Relaxed structures from a DFT study of the aqueous cleavage of the Si-C bond of Si(OH)3-CH3 (a cluster model of a low-k organosilicate) by acid hydrolysis with H3O⁺; 3 further explicit waters

They can include metastable forms and fragments. Learned potentials proposed many of the starting structures.

The reactants' complex (1 C, 15 H, 7 O and 1 Si atoms, charge +1, singlet), relaxed in B3LYP-D4 in a continuum of water:
24
pbc="F F F"
O -1.405 0.408 -0.94
Si -1.211 -0.908 0.038
O -0.834 -0.302 1.527
O 0.155 -1.664 -0.499
C -2.681 -2.011 0.061
O 0.638 1.867 -2.058
O 2.233 1.682 -0.06
O 2.728 -0.831 -0.006
O 0.655 1.972 1.939
H -2.203 0.953 -0.854
H -0.792 -0.9 2.289
H 0.118 -2.194 -1.31
H -2.542 -2.828 0.788
H -2.847 -2.457 -0.933
H -3.585 -1.447 0.343
H -0.124 1.324 -1.745
H 1.639 1.779 -0.896
H 0.965 1.423 -2.856
H 2.488 0.686 -0.012
H 1.617 1.855 0.746
H 3.021 -1.153 0.861
H 1.826 -1.21 -0.14
H 0.088 2.757 1.877
H 0.051 1.198 1.838

The products' complex (1 C, 15 H, 7 O and 1 Si atoms, charge +1, singlet), relaxed in B3LYP-D4 in a continuum of water:
24
pbc="F F F"
O -0.71 -1.054 1.429
Si 0.41 -1.823 0.547
O 1.008 -3.08 1.389
O -0.314 -2.255 -0.874
C 0.696 2.244 1.611
O 1.167 0.9 -2.023
O -2.228 0.867 0.113
O 1.682 -0.884 0.102
O -1.18 -0.02 -2.098
H -1.271 -0.354 1.019
H 0.406 -3.685 1.848
H 0.158 -2.839 -1.49
H 1.43 1.5 1.951
H -0.216 2.161 2.22
H 1.119 3.254 1.716
H 1.695 0.698 -2.813
H -0.233 0.427 -2.155
H -3.195 0.822 0.205
H -0.985 -0.95 -1.785
H -1.98 1.771 0.369
H 1.516 0.316 -1.311
H 2.237 -0.485 0.79
H 0.45 2.055 0.557
H -1.663 0.416 -1.317

An intermediate (1 C, 15 H, 7 O and 1 Si atoms, charge +1, singlet), relaxed in B3LYP-D4 in a continuum of water:
24
pbc="F F F"
O 1.92 -1.493 1.603
Si 0.693 -1.146 0.684
O -0.581 -0.502 1.328
O 0.808 -1.64 -0.797
C 1.607 1.537 -0.413
O 2.145 -0.915 4.071
O -0.763 -1.201 -2.685
O -1.819 1.276 -2.207
O -2.652 0.301 0.203
H 1.979 -1.246 2.601
H -3.271 -0.425 0.02
H -1.509 -1.822 -2.684
H 1.989 0.963 0.45
H 1.787 2.598 -0.191
H 2.154 1.236 -1.316
H 0.528 1.387 -0.562
H 1.427 -1.286 4.61
H 2.106 0.043 4.229
H 0.117 -1.459 -1.572
H -1.165 -0.302 -2.577
H -2.478 1.631 -2.826
H -1.148 1.973 -2.117
H -2.417 0.681 -0.681
H -1.458 -0.19 0.828
